Relaxed surfaces of SrCo2O4 (P21/m)

Miller indices refer to the conventional cell with roughly a = 5.7 Å, b = 3.9 Å, c = 7.3 Å, beta = 101.3°. A slab's termination, or an adsorbate's site, needn't be the most stable one. Unless it was free, the lattice is the bulk crystal's, which may come from another functional.

A (001) slab (8 Co, 16 O and 4 Sr atoms), relaxed in r2SCAN:
28
Lattice="3.8293 0 0 0 5.6695 0 0 0 28.5407" pbc="T T F"
Sr 2.872 4.971 7.874
O 0.957 0.652 8.622
O 0.957 3.6 8.626
Co 0.957 2.138 9.852
Co 0.957 4.95 9.964
O 2.872 2.142 10.229
O 2.872 4.948 10.263
O 0.957 0.735 11.187
O 0.957 3.518 11.203
Co 2.872 0.729 11.498
Co 2.872 3.526 11.558
O 2.872 2.093 12.809
O 2.872 5 12.814
Sr 0.957 0.701 13.739
Sr 2.872 3.546 14.801
O 0.957 2.155 15.732
O 0.957 4.917 15.727
Co 0.957 0.722 16.983
Co 0.957 3.518 17.043
O 2.872 0.73 17.338
O 2.872 3.512 17.353
O 0.957 2.106 18.312
O 0.957 4.969 18.278
Co 2.872 4.967 18.577
Co 2.872 2.11 18.689
O 2.872 0.648 19.915
O 2.872 3.596 19.919
Sr 0.957 4.946 20.667

A (001) slab with H added as an adsorbate (16 Co, 1 H, 32 O and 8 Sr atoms, net moment 0.7 μB), relaxed in r2SCAN with the first 42 atoms held:
57
Lattice="3.8293 5.6695 0 -3.8293 5.6695 0 0 0 28.5407" pbc="T T F"
Sr -0.957 4.971 6.624
Sr 2.872 4.971 6.624
O 0.957 3.6 7.376
O -2.872 6.322 7.372
O 0.957 6.322 7.372
O 0.957 9.269 7.376
Co 0.957 2.138 8.602
Co 0.957 7.807 8.602
Co -2.872 4.95 8.714
Co 0.957 4.95 8.714
O -0.957 2.142 8.979
O -0.957 4.948 9.013
O 2.872 4.948 9.013
O -0.957 7.811 8.979
O -2.872 6.405 9.937
O 0.957 6.405 9.937
O 0.957 3.518 9.953
O 0.957 9.187 9.953
Co -0.957 6.399 10.248
Co 2.872 6.399 10.248
Co -0.957 3.526 10.308
Co -0.957 9.196 10.308
O -0.957 2.093 11.559
O -0.957 5 11.564
O 2.872 5 11.564
O -0.957 7.762 11.559
Sr -2.872 6.371 12.489
Sr 0.957 6.371 12.489
Sr -0.957 3.546 13.551
Sr -0.957 9.216 13.551
O 0.957 2.155 14.482
O -2.872 4.917 14.477
O 0.957 4.917 14.477
O 0.957 7.825 14.482
Co -2.872 6.391 15.733
Co 0.957 6.391 15.733
Co 0.957 3.518 15.793
Co 0.957 9.188 15.793
O -0.957 3.512 16.103
O -0.957 6.399 16.088
O 2.872 6.399 16.088
O -0.957 9.182 16.103
O -2.849 4.957 17.048
O 0.935 4.957 17.047
O 0.965 2.104 17.063
O 0.949 7.775 17.062
Co 2.87 4.933 17.327
Co -0.957 4.954 17.327
Co -0.958 7.751 17.402
Co -0.957 2.095 17.465
O -0.958 3.595 18.685
O -0.956 6.348 18.691
O 2.871 6.281 18.69
O -0.957 9.045 19.095
Sr -2.849 5.011 19.444
Sr 0.935 5.007 19.444
H -0.951 8.155 19.486

A (001) slab with H added as an adsorbate (16 Co, 1 H, 32 O and 8 Sr atoms, net moment 0.1 μB), relaxed in r2SCAN with the first 42 atoms held:
57
Lattice="3.8293 5.6695 0 -3.8293 5.6695 0 0 0 28.5407" pbc="T T F"
Sr -0.957 4.971 6.624
Sr 2.872 4.971 6.624
O 0.957 3.6 7.376
O -2.872 6.322 7.372
O 0.957 6.322 7.372
O 0.957 9.269 7.376
Co 0.957 2.138 8.602
Co 0.957 7.807 8.602
Co -2.872 4.95 8.714
Co 0.957 4.95 8.714
O -0.957 2.142 8.979
O -0.957 4.948 9.013
O 2.872 4.948 9.013
O -0.957 7.811 8.979
O -2.872 6.405 9.937
O 0.957 6.405 9.937
O 0.957 3.518 9.953
O 0.957 9.187 9.953
Co -0.957 6.399 10.248
Co 2.872 6.399 10.248
Co -0.957 3.526 10.308
Co -0.957 9.196 10.308
O -0.957 2.093 11.559
O -0.957 5 11.564
O 2.872 5 11.564
O -0.957 7.762 11.559
Sr -2.872 6.371 12.489
Sr 0.957 6.371 12.489
Sr -0.957 3.546 13.551
Sr -0.957 9.216 13.551
O 0.957 2.155 14.482
O -2.872 4.917 14.477
O 0.957 4.917 14.477
O 0.957 7.825 14.482
Co -2.872 6.391 15.733
Co 0.957 6.391 15.733
Co 0.957 3.518 15.793
Co 0.957 9.188 15.793
O -0.957 3.512 16.103
O -0.957 6.399 16.088
O 2.872 6.399 16.088
O -0.957 9.182 16.103
O -2.873 4.966 17.047
O 0.956 4.965 17.045
O 0.957 7.775 17.052
O 0.954 1.999 17.271
Co -0.965 4.966 17.335
Co 2.877 4.967 17.335
Co -1.019 2.123 17.449
Co -0.894 7.795 17.446
H 0.98 1.46 18.091
O -0.957 3.584 18.678
O -1.015 6.33 18.68
O 2.919 6.327 18.681
O -0.961 9.253 18.677
Sr 0.955 4.996 19.44
Sr -2.875 4.754 19.49

A (001) slab with H added as an adsorbate (16 Co, 1 H, 32 O and 8 Sr atoms, net moment 0.3 μB), relaxed in r2SCAN with the first 42 atoms held:
57
Lattice="3.8293 5.6695 0 -3.8293 5.6695 0 0 0 28.5407" pbc="T T F"
Sr -0.957 4.971 6.624
Sr 2.872 4.971 6.624
O 0.957 3.6 7.376
O -2.872 6.322 7.372
O 0.957 6.322 7.372
O 0.957 9.269 7.376
Co 0.957 2.138 8.602
Co 0.957 7.807 8.602
Co -2.872 4.95 8.714
Co 0.957 4.95 8.714
O -0.957 2.142 8.979
O -0.957 4.948 9.013
O 2.872 4.948 9.013
O -0.957 7.811 8.979
O -2.872 6.405 9.937
O 0.957 6.405 9.937
O 0.957 3.518 9.953
O 0.957 9.187 9.953
Co -0.957 6.399 10.248
Co 2.872 6.399 10.248
Co -0.957 3.526 10.308
Co -0.957 9.196 10.308
O -0.957 2.093 11.559
O -0.957 5 11.564
O 2.872 5 11.564
O -0.957 7.762 11.559
Sr -2.872 6.371 12.489
Sr 0.957 6.371 12.489
Sr -0.957 3.546 13.551
Sr -0.957 9.216 13.551
O 0.957 2.155 14.482
O -2.872 4.917 14.477
O 0.957 4.917 14.477
O 0.957 7.825 14.482
Co -2.872 6.391 15.733
Co 0.957 6.391 15.733
Co 0.957 3.518 15.793
Co 0.957 9.188 15.793
O -0.957 3.512 16.103
O -0.957 6.399 16.088
O 2.872 6.399 16.088
O -0.957 9.182 16.103
O 0.959 2.105 17.048
O -2.871 4.967 17.037
O 0.958 4.968 17.036
O 0.958 7.776 17.049
Co -0.957 4.965 17.336
Co -0.956 2.106 17.449
Co 2.873 4.966 17.369
Co -0.955 7.786 17.447
O -0.952 3.586 18.601
O -0.957 6.328 18.603
O 2.873 6.316 18.646
O -0.959 9.268 18.642
Sr -2.772 4.95 19.634
Sr 0.856 4.956 19.636
H -0.959 4.961 21.285

A (001) slab (16 Co, 32 O and 8 Sr atoms), relaxed in r2SCAN with the first 42 atoms held:
56
Lattice="3.8293 5.6695 0 -3.8293 5.6695 0 0 0 28.5407" pbc="T T F"
Sr -0.957 4.971 6.624
Sr 2.872 4.971 6.624
O 0.957 3.6 7.376
O -2.872 6.322 7.372
O 0.957 6.322 7.372
O 0.957 9.269 7.376
Co 0.957 2.138 8.602
Co 0.957 7.807 8.602
Co -2.872 4.95 8.714
Co 0.957 4.95 8.714
O -0.957 2.142 8.979
O -0.957 4.948 9.013
O 2.872 4.948 9.013
O -0.957 7.811 8.979
O -2.872 6.405 9.937
O 0.957 6.405 9.937
O 0.957 3.518 9.953
O 0.957 9.187 9.953
Co -0.957 6.399 10.248
Co 2.872 6.399 10.248
Co -0.957 3.526 10.308
Co -0.957 9.196 10.308
O -0.957 2.093 11.559
O -0.957 5 11.564
O 2.872 5 11.564
O -0.957 7.762 11.559
Sr -2.872 6.371 12.489
Sr 0.957 6.371 12.489
Sr -0.957 3.546 13.551
Sr -0.957 9.216 13.551
O 0.957 2.155 14.482
O -2.872 4.917 14.477
O 0.957 4.917 14.477
O 0.957 7.825 14.482
Co -2.872 6.391 15.733
Co 0.957 6.391 15.733
Co 0.957 3.518 15.793
Co 0.957 9.188 15.793
O -0.957 3.512 16.103
O -0.957 6.399 16.088
O 2.872 6.399 16.088
O -0.957 9.182 16.103
O -2.872 4.97 17.027
O 0.957 4.97 17.027
O 0.958 2.106 17.064
O 0.957 7.776 17.064
Co -0.957 4.967 17.328
Co 2.872 4.967 17.329
Co -0.957 2.11 17.441
Co -0.957 7.779 17.442
O -0.957 3.596 18.671
O -0.957 6.316 18.668
O 2.872 6.318 18.668
O -0.957 9.264 18.672
Sr -2.873 4.946 19.419
Sr 0.958 4.945 19.42

A (001) slab (16 Co, 32 O and 8 Sr atoms), relaxed in HSE06+D4 with the first 42 atoms held:
56
Lattice="3.8293 5.6695 0 -3.8293 5.6695 0 0 0 28.5407" pbc="T T F"
Sr -0.957 4.971 6.624
Sr 2.872 4.971 6.624
O 0.957 3.6 7.376
O -2.872 6.322 7.372
O 0.957 6.322 7.372
O 0.957 9.269 7.376
Co 0.957 2.138 8.602
Co 0.957 7.807 8.602
Co -2.872 4.95 8.714
Co 0.957 4.95 8.714
O -0.957 2.142 8.979
O -0.957 4.948 9.013
O 2.872 4.948 9.013
O -0.957 7.811 8.979
O -2.872 6.405 9.937
O 0.957 6.405 9.937
O 0.957 3.518 9.953
O 0.957 9.187 9.953
Co -0.957 6.399 10.248
Co 2.872 6.399 10.248
Co -0.957 3.526 10.308
Co -0.957 9.196 10.308
O -0.957 2.093 11.559
O -0.957 5 11.564
O 2.872 5 11.564
O -0.957 7.762 11.559
Sr -2.872 6.371 12.489
Sr 0.957 6.371 12.489
Sr -0.957 3.546 13.551
Sr -0.957 9.216 13.551
O 0.957 2.155 14.482
O -2.872 4.917 14.477
O 0.957 4.917 14.477
O 0.957 7.825 14.482
Co -2.872 6.391 15.733
Co 0.957 6.391 15.733
Co 0.957 3.518 15.793
Co 0.957 9.188 15.793
O -0.957 3.512 16.103
O -0.957 6.399 16.088
O 2.872 6.399 16.088
O -0.957 9.182 16.103
O -2.872 4.967 17.022
O 0.957 4.967 17.022
O 0.957 2.107 17.052
O 0.957 7.776 17.052
Co -0.957 4.967 17.306
Co 2.872 4.967 17.306
Co -0.957 2.109 17.423
Co -0.957 7.779 17.423
O -0.957 3.605 18.64
O -0.957 6.308 18.638
O 2.872 6.308 18.638
O -0.957 9.275 18.64
Sr -2.872 4.944 19.386
Sr 0.957 4.944 19.386

A (001) slab with H added as an adsorbate (16 Co, 1 H, 32 O and 8 Sr atoms, net moment 1 μB), relaxed in HSE06+D4 with the first 42 atoms held:
57
Lattice="3.8293 5.6695 0 -3.8293 5.6695 0 0 0 28.5407" pbc="T T F"
Sr -0.957 4.971 6.624
Sr 2.872 4.971 6.624
O 0.957 3.6 7.376
O -2.872 6.322 7.372
O 0.957 6.322 7.372
O 0.957 9.269 7.376
Co 0.957 2.138 8.602
Co 0.957 7.807 8.602
Co -2.872 4.95 8.714
Co 0.957 4.95 8.714
O -0.957 2.142 8.979
O -0.957 4.948 9.013
O 2.872 4.948 9.013
O -0.957 7.811 8.979
O -2.872 6.405 9.937
O 0.957 6.405 9.937
O 0.957 3.518 9.953
O 0.957 9.187 9.953
Co -0.957 6.399 10.248
Co 2.872 6.399 10.248
Co -0.957 3.526 10.308
Co -0.957 9.196 10.308
O -0.957 2.093 11.559
O -0.957 5 11.564
O 2.872 5 11.564
O -0.957 7.762 11.559
Sr -2.872 6.371 12.489
Sr 0.957 6.371 12.489
Sr -0.957 3.546 13.551
Sr -0.957 9.216 13.551
O 0.957 2.155 14.482
O -2.872 4.917 14.477
O 0.957 4.917 14.477
O 0.957 7.825 14.482
Co -2.872 6.391 15.733
Co 0.957 6.391 15.733
Co 0.957 3.518 15.793
Co 0.957 9.188 15.793
O -0.957 3.512 16.103
O -0.957 6.399 16.088
O 2.872 6.399 16.088
O -0.957 9.182 16.103
O -2.822 4.953 17.032
O 0.908 4.953 17.032
O 0.972 2.103 17.053
O 0.943 7.772 17.052
Co -0.957 4.948 17.297
Co 2.874 4.918 17.341
Co -0.958 2.085 17.446
Co -0.957 7.739 17.376
O -0.958 3.602 18.654
O -0.956 6.338 18.658
O 2.872 6.295 18.71
O -0.955 9.005 19.093
Sr -2.855 5.011 19.381
Sr 0.941 5.004 19.38
H -0.954 8.107 19.457
